Relaxed point defects in SiGaTe (P-3m1)

Each is one defect in a periodic cell, named by the atoms that it adds and removes. Nearby atoms may have rearranged, and its site needn't be the most stable one. Unless it was free, the lattice is the bulk crystal's, which may come from another functional.

One Ga vacancy (Ga27Si28Te28, charge +1), loosely relaxed in r2SCAN+rVV10:
83
Lattice="-7.9644 -6.8974 0 1.9911 -10.346 0 -1.9911 -3.4487 23.2886" pbc="T T T"
Si -5.975 -17.247 1.245
Si -3.983 -13.8 1.247
Si -5.977 -10.35 1.246
Si -3.985 -6.905 1.242
Si -0.002 -6.904 1.245
Si -1.994 -10.352 1.253
Si -1.991 -3.455 1.252
Si -5.963 -14.952 1.967
Si -3.977 -11.507 1.965
Si 0.012 -11.505 1.963
Si -5.965 -8.056 1.963
Si -1.982 -8.056 1.964
Si -3.972 -4.611 1.965
Si 0.014 -4.611 1.968
Ga -5.959 -14.954 4.366
Ga -3.975 -11.489 4.368
Ga 0.02 -11.499 4.361
Ga -5.974 -8.042 4.362
Ga -1.977 -8.045 4.361
Ga -3.98 -4.595 4.361
Ga 0.01 -4.581 4.372
Te -1.967 -12.642 5.649
Te -1.972 -5.748 5.647
Te -5.956 -12.655 5.657
Te -7.942 -9.191 5.681
Te -3.969 -9.19 5.651
Te 0.018 -9.207 5.654
Te -5.95 -5.756 5.666
Te -6.003 -14.95 8.941
Te -3.939 -11.397 8.951
Te -2.024 -8.024 9.022
Te -3.94 -4.492 9.023
Te -7.935 -11.367 9.063
Te -6.18 -7.795 9.662
Te 0.281 -11.177 9.797
Ga -4.077 -13.748 10.172
Ga 0.024 -6.864 10.216
Ga -5.897 -10.302 10.357
Ga -2.099 -10.284 10.431
Ga -3.895 -6.798 10.371
Ga -1.988 -3.402 10.389
Ga -5.985 -17.536 11.973
Ga -4.014 -13.787 12.59
Ga -7.981 -13.824 12.665
Ga -5.924 -10.408 12.785
Ga -2.098 -10.337 12.844
Ga -3.896 -6.891 12.781
Ga -2.016 -3.557 12.791
Te -4.178 -16.202 13.594
Te 0.114 -9.318 13.734
Te -7.982 -9.135 13.82
Te -5.988 -12.714 13.993
Te -2.066 -12.723 14
Te -4.039 -9.158 14.148
Te -1.943 -5.801 14.134
Te -5.982 -14.969 17.737
Te -2.011 -14.964 17.742
Te -7.97 -11.504 17.741
Te -3.991 -11.514 17.75
Te -0.01 -11.516 17.734
Te -5.991 -8.06 17.744
Te -1.994 -8.068 17.741
Ga -7.96 -16.12 19.043
Ga -5.973 -12.675 19.041
Ga -1.987 -12.667 19.044
Ga -7.969 -9.214 19.047
Ga -3.985 -9.211 19.042
Ga -1.991 -5.768 19.037
Ga -3.985 -16.116 19.05
Si -7.972 -16.103 21.44
Si -3.989 -16.103 21.446
Si -5.983 -12.657 21.439
Si -2.001 -12.655 21.443
Si -7.974 -9.204 21.442
Si -3.991 -9.203 21.439
Si -2 -5.755 21.437
Si -5.969 -17.256 22.167
Si -7.962 -13.808 22.164
Si -3.981 -13.809 22.17
Si -5.97 -10.36 22.162
Si -1.988 -10.358 22.164
Si -3.975 -6.91 22.17
Si -1.988 -3.462 22.165

One Ga vacancy (Ga27Si28Te28, charge -1), loosely relaxed in r2SCAN+rVV10:
83
Lattice="-7.9644 -6.8974 0 1.9911 -10.346 0 -1.9911 -3.4487 23.2886" pbc="T T T"
Si -5.976 -17.24 1.184
Si -3.986 -13.79 1.197
Si -5.975 -10.341 1.194
Si -1.993 -10.343 1.193
Si -3.984 -6.895 1.191
Si -0.004 -6.893 1.193
Si -1.993 -3.446 1.194
Si -5.965 -14.948 1.924
Si -3.973 -11.495 1.934
Si 0.012 -11.496 1.922
Si -5.965 -8.046 1.925
Si -1.981 -8.05 1.931
Si -3.974 -4.601 1.93
Si 0.012 -4.598 1.931
Ga -5.973 -14.945 4.316
Ga -3.977 -11.481 4.33
Ga 0.016 -11.476 4.313
Ga -5.982 -8.027 4.318
Ga -1.979 -8.038 4.325
Ga -3.988 -4.588 4.324
Ga 0.006 -4.576 4.326
Te -5.962 -12.652 5.616
Te -1.96 -12.631 5.613
Te -7.953 -9.179 5.636
Te -3.978 -9.173 5.617
Te 0.021 -9.195 5.637
Te -5.968 -5.741 5.637
Te -1.979 -5.737 5.613
Te -3.97 -11.481 8.953
Te -7.948 -11.461 9.113
Te -1.961 -8.08 9.115
Te -4.003 -4.59 9.12
Te -6.098 -7.938 9.634
Te -5.999 -15.139 9.658
Te 0.174 -11.401 9.678
Ga -3.983 -13.673 10.427
Ga -5.895 -10.413 10.438
Ga -2.103 -10.379 10.448
Ga -3.874 -6.88 10.463
Ga -0.069 -6.804 10.481
Ga -2.031 -3.533 10.486
Ga -5.968 -17.247 11.661
Ga -3.942 -13.714 12.843
Ga -8.043 -13.737 12.897
Ga -5.914 -10.441 12.853
Ga -2.093 -10.358 12.857
Ga -3.868 -6.867 12.872
Ga -1.994 -3.565 12.904
Te -4.154 -16.192 13.646
Te 0.137 -9.317 13.693
Te -7.947 -8.997 13.67
Te -5.987 -12.682 14.215
Te -1.977 -12.648 14.204
Te -4.012 -9.171 14.204
Te -2.004 -5.759 14.368
Te -5.983 -14.967 17.675
Te -2.023 -14.956 17.702
Te -7.971 -11.494 17.694
Te -3.994 -11.509 17.697
Te -0.006 -11.504 17.675
Te -5.992 -8.056 17.678
Te -1.995 -8.07 17.696
Ga -7.957 -16.115 18.992
Ga -3.997 -16.119 18.998
Ga -5.975 -12.673 18.985
Ga -1.986 -12.653 18.989
Ga -7.968 -9.201 18.993
Ga -3.992 -9.208 18.987
Ga -1.993 -5.762 18.98
Si -7.973 -16.095 21.386
Si -3.994 -16.096 21.39
Si -5.983 -12.648 21.38
Si -2 -12.645 21.383
Si -7.973 -9.195 21.386
Si -3.993 -9.195 21.381
Si -2 -5.751 21.377
Si -5.972 -17.248 22.126
Si -7.961 -13.8 22.12
Si -3.98 -13.8 22.12
Si -5.971 -10.352 22.118
Si -1.99 -10.35 22.12
Si -3.979 -6.903 22.121
Si -1.988 -3.455 22.113

One Si vacancy (Ga28Si27Te28, charge -2), relaxed in r2SCAN+rVV10:
83
Lattice="-7.9644 -6.8974 0 1.9911 -10.346 0 -1.9911 -3.4487 23.2886" pbc="T T T"
Si -1.951 -10.234 1.243
Si -3.914 -13.681 1.285
Si -5.964 -10.294 1.267
Si -4.015 -6.844 1.296
Si -0.077 -6.781 1.285
Si -2.022 -3.354 1.254
Si -5.985 -17.117 1.452
Si -3.893 -11.399 1.918
Si -0.043 -4.497 1.918
Si -0.003 -11.439 2.026
Si -5.987 -8.019 2.011
Si -2.01 -7.976 2.02
Si -3.953 -4.541 2.004
Ga -5.969 -14.675 2.145
Ga -4.004 -11.597 4.286
Ga 0.02 -4.705 4.287
Ga -0.033 -11.516 4.43
Ga -1.969 -8.203 4.425
Ga -5.965 -8.054 4.398
Ga -4.024 -4.693 4.397
Te -5.967 -13.292 4.741
Te -7.933 -9.317 5.622
Te -6.014 -5.785 5.599
Te -1.964 -5.838 5.622
Te -2.019 -12.737 5.659
Te -4.046 -9.349 5.657
Te 0.025 -9.27 5.683
Te -5.955 -14.991 9.045
Te 0.025 -11.563 9.045
Te -7.929 -11.555 9.069
Te -3.987 -11.572 9.075
Te -5.944 -8.101 9.059
Te -1.971 -8.098 9.052
Te -3.963 -4.657 9.073
Ga -5.964 -17.296 10.342
Ga -1.982 -10.402 10.33
Ga -3.981 -13.868 10.375
Ga -5.967 -10.385 10.378
Ga -3.966 -6.952 10.371
Ga 0.012 -6.956 10.367
Ga -1.98 -3.501 10.365
Ga -5.961 -17.299 12.767
Ga -7.953 -13.859 12.786
Ga -3.968 -13.866 12.79
Ga -5.959 -10.401 12.793
Ga -1.979 -10.407 12.752
Ga -3.971 -6.958 12.79
Ga -1.967 -3.513 12.784
Te -3.986 -16.156 14.108
Te -5.97 -12.7 14.1
Te -1.986 -12.693 14.083
Te -3.967 -9.258 14.099
Te -0.005 -9.264 14.089
Te -7.964 -9.242 14.101
Te -1.987 -5.805 14.106
Te -6.008 -14.878 17.769
Te -1.999 -14.882 17.765
Te -7.985 -11.434 17.785
Te -3.986 -11.44 17.783
Te -0.004 -11.432 17.765
Te -6.001 -7.996 17.788
Te -2.017 -7.962 17.823
Ga -7.976 -16.046 19.106
Ga -3.995 -16.025 19.068
Ga -5.976 -12.586 19.092
Ga -1.971 -12.591 19.094
Ga -7.986 -9.146 19.118
Ga -4.002 -9.144 19.103
Ga -2.002 -5.655 19.136
Si -7.979 -16.032 21.495
Si -4.002 -16.019 21.45
Si -5.98 -12.573 21.478
Si -1.984 -12.567 21.482
Si -7.987 -9.128 21.513
Si -4.003 -9.123 21.484
Si -2.007 -5.636 21.531
Si -5.962 -17.177 22.222
Si -7.963 -13.73 22.206
Si -3.962 -13.724 22.18
Si -5.977 -10.284 22.224
Si -2.006 -10.28 22.219
Si -3.997 -6.819 22.194
Si -0.005 -13.69 22.337

One Si vacancy (Ga28Si27Te28, charge -1, atomic moments summing to 0.6 μB), relaxed in r2SCAN+rVV10:
83
Lattice="-7.9644 -6.8974 0 1.9911 -10.346 0 -1.9911 -3.4487 23.2886" pbc="T T T"
Si -3.92 -13.699 1.265
Si -5.978 -10.299 1.275
Si -1.967 -10.248 1.271
Si -4.024 -6.846 1.293
Si -0.078 -6.787 1.273
Si -2.031 -3.364 1.255
Si -5.984 -17.135 1.426
Si -3.927 -11.426 1.917
Si -0.05 -4.507 1.917
Si 0.001 -11.445 2.003
Si -5.99 -8.02 2.01
Si -2.017 -7.976 2.002
Si -3.962 -4.547 2.006
Ga -5.975 -14.705 2.088
Ga -3.99 -11.622 4.302
Ga 0.003 -4.715 4.289
Ga 0.039 -11.499 4.398
Ga -1.992 -8.158 4.407
Ga -5.957 -8.017 4.395
Ga -4.009 -4.661 4.401
Te -6.008 -13.372 4.712
Te -7.908 -9.315 5.637
Te -5.983 -5.759 5.649
Te -1.975 -5.824 5.649
Te -1.979 -12.681 5.668
Te -4.041 -9.358 5.653
Te 0.055 -9.202 5.659
Te -5.951 -14.985 9.064
Te -7.929 -11.555 9.067
Te -3.984 -11.561 9.078
Te 0.022 -11.551 9.065
Te -5.946 -8.097 9.066
Te -1.971 -8.102 9.067
Te -3.96 -4.65 9.071
Ga -5.962 -17.29 10.358
Ga -3.972 -13.856 10.379
Ga -5.97 -10.384 10.381
Ga -1.988 -10.401 10.354
Ga 0.012 -6.952 10.373
Ga -3.971 -6.945 10.369
Ga -1.977 -3.505 10.364
Ga -5.961 -17.296 12.779
Ga -7.948 -13.854 12.79
Ga -3.971 -13.86 12.793
Ga -5.957 -10.402 12.795
Ga -1.983 -10.405 12.773
Ga -3.969 -6.957 12.787
Ga -1.966 -3.502 12.783
Te -3.98 -16.152 14.1
Te -5.97 -12.697 14.104
Te -1.987 -12.698 14.084
Te -3.972 -9.251 14.099
Te -0.004 -9.257 14.089
Te -7.96 -9.241 14.098
Te -1.987 -5.799 14.09
Te -6.005 -14.884 17.777
Te -1.997 -14.883 17.773
Te -7.983 -11.436 17.791
Te -3.986 -11.442 17.79
Te -0.016 -11.438 17.785
Te -6.002 -7.995 17.785
Te -2.011 -7.973 17.819
Ga -7.973 -16.047 19.108
Ga -3.989 -16.028 19.067
Ga -5.975 -12.591 19.093
Ga -1.985 -12.599 19.103
Ga -7.982 -9.146 19.111
Ga -4.003 -9.142 19.095
Ga -1.999 -5.667 19.127
Si -7.983 -16.034 21.497
Si -3.999 -16.022 21.451
Si -5.985 -12.58 21.482
Si -1.993 -12.576 21.494
Si -7.986 -9.134 21.504
Si -4.009 -9.126 21.477
Si -2.008 -5.646 21.523
Si -5.962 -17.181 22.203
Si -7.968 -13.733 22.207
Si -3.976 -13.734 22.195
Si -5.979 -10.289 22.22
Si -2.015 -10.283 22.208
Si -3.997 -6.825 22.192
Si -0.003 -13.7 22.318

One Te vacancy (Ga28Si28Te27, charge -2), loosely relaxed in r2SCAN+rVV10:
83
Lattice="-7.9644 -6.8974 0 1.9911 -10.346 0 -1.9911 -3.4487 23.2886" pbc="T T T"
Si -5.975 -17.235 1.186
Si -3.984 -13.783 1.184
Si -5.976 -10.337 1.187
Si -1.995 -10.338 1.186
Si -3.986 -6.887 1.187
Si -0.005 -6.887 1.188
Si -1.995 -3.44 1.19
Si -5.962 -14.935 1.906
Si -3.974 -11.487 1.918
Si 0.009 -11.486 1.916
Si -5.964 -8.037 1.917
Si -1.983 -8.039 1.915
Si -3.975 -4.589 1.918
Si 0.01 -4.589 1.92
Ga -5.971 -14.917 4.293
Ga -3.975 -11.466 4.313
Ga 0.005 -11.465 4.31
Ga -5.972 -8.023 4.312
Ga -1.993 -8.019 4.309
Ga -3.985 -4.564 4.314
Ga -0.003 -4.573 4.313
Te -5.96 -12.63 5.608
Te -1.972 -12.613 5.621
Te -7.955 -9.171 5.615
Te -3.97 -9.171 5.619
Te 0.019 -9.164 5.609
Te -5.97 -5.719 5.614
Te -1.988 -5.725 5.612
Te -7.977 -11.553 9.106
Te -4.081 -11.77 9.228
Te 0.24 -11.281 9.244
Te -1.876 -8.108 9.164
Te -5.876 -8.026 9.18
Te -4.025 -4.501 9.174
Ga -7.473 -14.021 10.348
Ga -5.672 -16.67 10.399
Ga -4.572 -14.321 10.373
Ga -6.008 -10.39 10.394
Ga -2.014 -10.441 10.38
Ga -3.844 -6.843 10.387
Ga -1.93 -3.379 10.381
Ga -5.964 -17.125 12.809
Ga -4.16 -13.876 12.774
Ga -8.012 -13.773 12.786
Ga -6.022 -10.38 12.817
Ga -2 -10.352 12.794
Ga -3.998 -6.833 12.825
Ga -2.012 -3.461 12.797
Te -2.104 -12.686 13.996
Te -4.019 -9.184 14.064
Te -8.014 -9.137 14.06
Te -6.034 -12.622 14.214
Te -0.058 -9.208 14.168
Te -2.033 -5.709 14.181
Te -3.981 -16.099 14.252
Te -5.986 -14.965 17.693
Te -2.005 -14.959 17.698
Te -7.978 -11.512 17.699
Te -3.988 -11.52 17.696
Te -0.016 -11.521 17.691
Te -5.988 -8.074 17.696
Te -2.01 -8.067 17.694
Ga -7.969 -16.119 18.99
Ga -3.984 -16.122 18.993
Ga -5.974 -12.669 18.995
Ga -1.991 -12.67 19.009
Ga -7.971 -9.218 19.003
Ga -3.986 -9.225 19.001
Ga -1.996 -5.77 18.999
Si -7.975 -16.098 21.384
Si -3.989 -16.098 21.384
Si -5.983 -12.648 21.388
Si -2 -12.648 21.398
Si -7.976 -9.2 21.392
Si -3.991 -9.2 21.392
Si -2.002 -5.754 21.39
Si -5.971 -17.244 22.113
Si -7.96 -13.8 22.116
Si -3.98 -13.8 22.117
Si -5.971 -10.349 22.118
Si -1.988 -10.348 22.12
Si -3.979 -6.901 22.119
Si -1.988 -3.456 22.118

One Te vacancy (Ga28Si28Te27, charge -1, atomic moments summing to 0.6 μB), loosely relaxed in r2SCAN+rVV10:
83
Lattice="-7.9644 -6.8974 0 1.9911 -10.346 0 -1.9911 -3.4487 23.2886" pbc="T T T"
Si -5.977 -17.236 1.19
Si -3.987 -13.784 1.189
Si -5.977 -10.337 1.195
Si -1.996 -10.337 1.194
Si -3.987 -6.888 1.194
Si -0.006 -6.889 1.189
Si -1.996 -3.44 1.196
Si -5.966 -14.939 1.914
Si -3.974 -11.492 1.929
Si 0.008 -11.49 1.925
Si -5.965 -8.041 1.929
Si -1.984 -8.043 1.927
Si -3.977 -4.593 1.927
Si 0.008 -4.595 1.926
Ga -5.971 -14.922 4.301
Ga -3.977 -11.473 4.321
Ga 0.003 -11.472 4.317
Ga -5.974 -8.028 4.321
Ga -1.994 -8.025 4.319
Ga -3.987 -4.57 4.321
Ga -0.004 -4.582 4.318
Te -5.962 -12.637 5.611
Te -1.974 -12.621 5.623
Te -7.957 -9.182 5.615
Te -3.973 -9.18 5.624
Te 0.021 -9.171 5.61
Te -5.972 -5.726 5.619
Te -1.99 -5.73 5.616
Te -7.969 -11.565 9.123
Te -4.105 -11.731 9.22
Te 0.213 -11.288 9.202
Te -1.887 -8.107 9.159
Te -5.923 -7.988 9.157
Te -4.058 -4.505 9.168
Ga -7.519 -14.023 10.339
Ga -5.734 -16.686 10.389
Ga -4.544 -14.28 10.374
Ga -2.021 -10.447 10.378
Ga -6.022 -10.349 10.406
Ga -3.874 -6.848 10.383
Ga -1.952 -3.37 10.375
Ga -5.939 -17.144 12.806
Ga -4.118 -13.879 12.777
Ga -7.932 -13.824 12.79
Ga -6.004 -10.375 12.825
Ga -1.996 -10.362 12.792
Ga -3.993 -6.854 12.812
Ga -1.991 -3.441 12.785
Te -2.078 -12.691 14.007
Te -4.002 -9.185 14.074
Te -7.995 -9.142 14.067
Te -1.973 -5.732 14.087
Te -3.964 -16.105 14.242
Te -6.014 -12.633 14.201
Te -0.036 -9.222 14.153
Te -5.987 -14.955 17.699
Te -2.003 -14.953 17.701
Te -7.98 -11.504 17.699
Te -3.99 -11.509 17.699
Te -0.017 -11.512 17.695
Te -5.99 -8.067 17.701
Te -2.01 -8.058 17.698
Ga -7.971 -16.111 18.992
Ga -3.985 -16.114 18.992
Ga -5.976 -12.658 18.994
Ga -1.994 -12.661 19.003
Ga -7.974 -9.212 19.001
Ga -3.987 -9.214 18.999
Ga -1.994 -5.763 18.997
Si -7.977 -16.091 21.385
Si -3.992 -16.093 21.384
Si -5.984 -12.643 21.387
Si -2.003 -12.644 21.392
Si -7.977 -9.194 21.391
Si -3.995 -9.194 21.389
Si -2.002 -5.749 21.388
Si -5.972 -17.244 22.118
Si -7.962 -13.798 22.123
Si -3.982 -13.799 22.122
Si -5.974 -10.348 22.122
Si -1.992 -10.348 22.119
Si -3.981 -6.9 22.124
Si -1.99 -3.455 22.12

One Te vacancy (Ga28Si28Te27, charge -3, atomic moments summing to 0.2 μB), loosely relaxed in r2SCAN+rVV10:
83
Lattice="-7.9644 -6.8974 0 1.9911 -10.346 0 -1.9911 -3.4487 23.2886" pbc="T T T"
Si -5.98 -17.233 1.191
Si -3.988 -13.782 1.189
Si -5.981 -10.334 1.194
Si -2 -10.336 1.192
Si -3.99 -6.885 1.194
Si -0.009 -6.885 1.192
Si -1.998 -3.438 1.196
Si -5.966 -14.924 1.894
Si -3.978 -11.477 1.907
Si 0.005 -11.476 1.904
Si -5.968 -8.027 1.909
Si -1.987 -8.029 1.904
Si -3.978 -4.579 1.911
Si 0.006 -4.58 1.91
Ga -5.971 -14.9 4.282
Ga -3.978 -11.452 4.301
Ga 0.006 -11.444 4.296
Ga -5.975 -8.001 4.303
Ga -1.992 -8.003 4.296
Ga -3.986 -4.552 4.307
Ga -0.006 -4.553 4.303
Te -5.964 -12.614 5.602
Te -1.971 -12.596 5.61
Te -3.971 -9.156 5.608
Te -7.956 -9.149 5.61
Te 0.02 -9.146 5.604
Te -5.975 -5.7 5.618
Te -1.986 -5.711 5.608
Te -7.962 -11.536 9.079
Te -3.993 -4.509 9.143
Te -4.063 -11.795 9.225
Te 0.269 -11.293 9.246
Te -5.812 -8.063 9.167
Te -1.827 -8.105 9.162
Ga -4.619 -14.368 10.335
Ga -7.4 -13.994 10.316
Ga -5.587 -16.714 10.37
Ga -5.985 -10.415 10.386
Ga -1.992 -10.442 10.367
Ga -3.801 -6.831 10.376
Ga -1.921 -3.399 10.368
Ga -4.209 -13.882 12.731
Ga -8.065 -13.718 12.731
Ga -5.973 -17.112 12.778
Ga -6.031 -10.384 12.811
Ga -2.009 -10.342 12.781
Ga -3.99 -6.81 12.819
Ga -2.024 -3.47 12.791
Te -2.138 -12.686 13.955
Te -4.03 -9.173 14.048
Te -8.028 -9.126 14.042
Te -0.065 -9.181 14.127
Te -3.993 -16.093 14.239
Te -6.058 -12.622 14.209
Te -2.056 -5.691 14.227
Te -5.991 -14.983 17.718
Te -2.012 -14.974 17.722
Te -7.982 -11.526 17.72
Te -3.993 -11.536 17.712
Te -0.018 -11.542 17.709
Te -5.989 -8.092 17.721
Te -2.012 -8.085 17.717
Ga -7.974 -16.141 19.019
Ga -3.988 -16.136 19.025
Ga -5.978 -12.682 19.024
Ga -1.996 -12.684 19.034
Ga -7.972 -9.235 19.031
Ga -3.987 -9.244 19.029
Ga -2.001 -5.784 19.026
Si -7.977 -16.108 21.413
Si -3.993 -16.109 21.415
Si -5.986 -12.658 21.416
Si -2.003 -12.658 21.422
Si -7.977 -9.21 21.42
Si -3.994 -9.21 21.419
Si -2.004 -5.763 21.417
Si -5.972 -17.248 22.124
Si -7.963 -13.802 22.127
Si -3.983 -13.802 22.127
Si -5.973 -10.351 22.128
Si -1.99 -10.351 22.128
Si -3.982 -6.904 22.13
Si -1.99 -3.456 22.126

One interstitial Ga atom (Ga29Si28Te28, charge -1), loosely relaxed in r2SCAN+rVV10:
85
Lattice="-7.9644 -6.8974 0 1.9911 -10.346 0 -1.9911 -3.4487 23.2886" pbc="T T T"
Si -5.978 -17.244 1.178
Si -3.981 -13.793 1.181
Si -1.992 -10.35 1.177
Si -5.975 -10.347 1.181
Si -3.982 -6.901 1.181
Si -0.001 -6.9 1.177
Si -1.995 -3.453 1.176
Si -5.959 -14.946 1.904
Si -3.969 -11.497 1.916
Si 0.01 -11.503 1.9
Si -1.975 -8.053 1.9
Si -5.965 -8.049 1.901
Si -3.971 -4.602 1.906
Si 0.012 -4.603 1.904
Ga -5.953 -14.917 4.293
Ga -3.969 -11.459 4.31
Ga 0.022 -11.475 4.287
Ga -5.969 -8.007 4.289
Ga -1.965 -8.019 4.287
Ga -3.973 -4.573 4.297
Ga 0.01 -4.565 4.295
Te -5.958 -12.623 5.595
Te -1.957 -12.621 5.595
Te -7.937 -9.169 5.602
Te 0.036 -9.183 5.586
Te -3.96 -9.141 5.579
Te -5.95 -5.721 5.605
Te -1.969 -5.721 5.591
Te -3.939 -11.286 8.756
Te -1.755 -8.025 8.94
Te -7.93 -11.45 9.122
Te -3.946 -4.578 9.099
Te -5.821 -14.81 9.244
Te 0.085 -11.439 9.2
Te -5.899 -7.99 9.152
Ga -5.867 -10.34 10.318
Ga -2.043 -10.279 10.29
Ga -3.722 -6.954 10.407
Ga 0.057 -6.848 10.424
Ga -1.995 -3.441 10.402
Ga -5.904 -17.171 10.512
Ga -3.809 -13.344 10.489
Ga -3.907 -15.958 11.654
Ga -2.113 -10.409 12.736
Ga -8.045 -13.81 12.839
Ga -5.948 -10.46 12.752
Ga -2.083 -3.49 12.812
Ga -4.082 -6.967 12.904
Ga -5.966 -17.237 13.044
Ga -4.058 -13.853 13.002
Te -7.991 -9.307 14.054
Te -0.143 -9.237 14.096
Te -6.075 -12.678 14.2
Te -2.027 -12.642 14.18
Te -4.059 -9.265 14.153
Te -2.088 -5.771 14.154
Te -4.08 -16.203 14.661
Te -6.031 -14.987 17.703
Te -2.021 -14.987 17.69
Te -8.005 -11.535 17.699
Te -4.014 -11.544 17.692
Te -0.019 -11.541 17.689
Te -6.014 -8.12 17.711
Te -2.032 -8.091 17.69
Ga -8.001 -16.143 19.001
Ga -4.011 -16.147 18.979
Ga -6.001 -12.689 18.994
Ga -2.005 -12.69 18.988
Ga -4.001 -9.251 19.001
Ga -7.993 -9.247 19.016
Ga -2.015 -5.797 18.997
Si -7.988 -16.113 21.389
Si -4.003 -16.115 21.373
Si -5.993 -12.665 21.383
Si -2.011 -12.665 21.381
Si -7.987 -9.216 21.402
Si -4.001 -9.219 21.389
Si -2.012 -5.768 21.389
Si -5.981 -17.261 22.112
Si -7.97 -13.816 22.114
Si -3.99 -13.819 22.107
Si -5.979 -10.369 22.115
Si -1.998 -10.37 22.114
Si -3.991 -6.921 22.109
Si -2 -3.472 22.115

One interstitial Si atom (Ga28Si29Te28, charge +4), relaxed in r2SCAN+rVV10:
85
Lattice="-7.9644 -6.8974 0 1.9911 -10.346 0 -1.9911 -3.4487 23.2886" pbc="T T T"
Si -5.98 -17.194 1.263
Si -3.993 -13.743 1.253
Si -5.977 -10.3 1.265
Si -1.998 -10.298 1.263
Si -0.014 -6.852 1.265
Si -3.993 -6.849 1.265
Si -2.001 -3.403 1.265
Si -5.971 -14.899 1.944
Si 0.003 -11.451 1.946
Si -5.971 -8.005 1.947
Si -1.993 -8.004 1.946
Si -3.984 -4.553 1.946
Si 0.004 -4.555 1.944
Si -3.976 -11.453 1.953
Ga -5.977 -14.917 4.35
Ga -2.001 -8.023 4.347
Ga -3.983 -11.463 4.358
Ga -0.004 -11.479 4.351
Ga -5.98 -8.017 4.352
Ga -3.987 -4.571 4.352
Ga -0.004 -4.567 4.351
Te -5.968 -12.621 5.615
Te -1.985 -12.624 5.629
Te -7.958 -9.169 5.625
Te -3.982 -9.164 5.625
Te 0.001 -9.177 5.608
Te -5.968 -5.724 5.621
Te -1.983 -5.726 5.61
Te -6.008 -15.088 9.032
Te -4.002 -11.592 9.022
Te -3.952 -4.765 9.002
Te -7.978 -11.62 9.083
Te -0.048 -11.644 9.054
Te -5.997 -8.193 9.139
Te -2.019 -8.202 9.059
Ga -3.972 -13.926 10.191
Ga -6.041 -17.373 10.318
Ga -4.005 -7.011 10.348
Ga -0.038 -7.035 10.313
Ga -5.993 -10.53 10.373
Ga -2.027 -10.489 10.371
Ga -2.03 -3.583 10.366
Ga -3.915 -13.903 12.589
Ga -6.16 -17.443 12.737
Ga -0.167 -7.127 12.728
Ga -2.063 -10.512 12.798
Ga -6.022 -10.331 12.811
Ga -3.902 -7.087 12.8
Ga -2.037 -3.599 12.786
Te -4.073 -16.239 13.817
Te -6.036 -12.826 13.815
Te -2.059 -12.809 14.095
Te -8.053 -9.32 14.137
Te -0.088 -9.346 14.12
Te -2.014 -5.866 14.142
Te -4.022 -9.338 14.161
Te -4.975 -14.36 16.207
Te -1.931 -14.864 17.821
Te -7.933 -11.412 17.764
Te -3.957 -11.355 17.832
Te 0.025 -11.409 17.752
Te -5.983 -7.929 17.765
Te -1.975 -7.939 17.771
Si -6.046 -14.857 18.339
Ga -8 -16.035 19.056
Ga -3.987 -15.982 19.06
Ga -5.947 -12.532 19.087
Ga -1.954 -12.542 19.064
Ga -7.943 -9.106 19.056
Ga -3.971 -9.041 19.065
Ga -1.908 -5.671 19.086
Si -7.981 -16.035 21.463
Si -3.986 -16.025 21.484
Si -5.979 -12.575 21.503
Si -1.988 -12.576 21.474
Si -7.968 -9.126 21.459
Si -3.984 -9.125 21.473
Si -1.984 -5.677 21.487
Si -5.972 -17.18 22.158
Si -7.955 -13.741 22.171
Si -3.969 -13.729 22.169
Si -5.971 -10.273 22.165
Si -1.988 -10.284 22.167
Si -3.971 -6.83 22.162
Si -1.977 -3.381 22.166

One interstitial Si atom (Ga28Si29Te28, charge -2), loosely relaxed in r2SCAN+rVV10:
85
Lattice="-7.9644 -6.8974 0 1.9911 -10.346 0 -1.9911 -3.4487 23.2886" pbc="T T T"
Si -5.919 -17.259 1.031
Si -3.928 -13.818 1.027
Si -5.919 -10.387 1.002
Si -3.934 -6.911 1.041
Si 0.024 -6.903 0.992
Si -1.919 -3.45 0.999
Si -1.94 -10.366 1.06
Si -5.954 -14.94 1.684
Si -5.908 -8.114 1.722
Si -3.876 -4.596 1.723
Si -3.918 -11.531 1.776
Si 0.074 -11.519 1.774
Si -1.932 -8.064 1.769
Si 0.064 -4.621 1.751
Ga -5.806 -15.019 4.054
Ga -5.881 -8.028 4.103
Ga -3.915 -4.652 4.104
Ga -3.908 -11.523 4.179
Ga 0.08 -11.526 4.18
Ga -1.884 -8.084 4.169
Ga 0.101 -4.624 4.154
Si -5.84 -5.792 4.779
Te -5.882 -12.722 5.417
Te -1.899 -12.711 5.436
Te -7.838 -9.215 5.43
Te -3.901 -9.214 5.439
Te 0.145 -9.206 5.428
Te -1.899 -5.768 5.43
Te -4.287 -15.91 7.158
Te -0.092 -11.479 9.255
Te -8.061 -11.428 9.34
Te -4.113 -11.447 9.277
Te -6.072 -8.08 9.27
Te -2.066 -7.975 9.267
Te -4.026 -4.503 9.279
Te -6.203 -14.837 9.509
Ga -2.094 -10.303 10.514
Ga -4.104 -6.839 10.507
Ga -6.082 -17.251 10.561
Ga -4.068 -13.732 10.571
Ga -6.084 -10.286 10.671
Ga -0.222 -6.762 10.73
Ga -2.098 -3.399 10.666
Ga -2.069 -10.317 12.926
Ga -4.055 -6.851 12.925
Ga -6.041 -17.272 12.965
Ga -4.036 -13.761 12.97
Ga -8.115 -13.725 13.109
Ga -6.051 -10.358 13.062
Ga -2.017 -3.39 13.064
Te -4.072 -16.072 14.229
Te -0.083 -9.202 14.248
Te -4.036 -9.145 14.248
Te -6.042 -12.659 14.329
Te -2.081 -12.579 14.281
Te -8.013 -9.157 14.382
Te -2.154 -5.694 14.365
Te -5.968 -14.973 17.584
Te -1.993 -14.955 17.599
Te -7.943 -11.511 17.583
Te -3.966 -11.514 17.587
Te -0.001 -11.541 17.592
Te -5.964 -8.054 17.584
Te -1.973 -8.074 17.578
Ga -7.944 -16.138 18.869
Ga -3.966 -16.113 18.886
Ga -5.944 -12.676 18.877
Ga -1.98 -12.671 18.901
Ga -7.936 -9.219 18.886
Ga -3.968 -9.211 18.866
Ga -1.963 -5.771 18.859
Si -7.933 -16.124 21.237
Si -3.96 -9.203 21.233
Si -1.94 -5.762 21.229
Si -3.944 -16.108 21.256
Si -5.935 -12.665 21.253
Si -1.963 -12.664 21.27
Si -7.926 -9.215 21.263
Si -7.91 -13.837 21.948
Si -1.965 -10.357 21.945
Si -3.914 -6.906 21.945
Si -5.922 -17.263 21.97
Si -3.937 -13.821 21.991
Si -5.922 -10.37 21.979
Si -1.942 -3.476 21.972
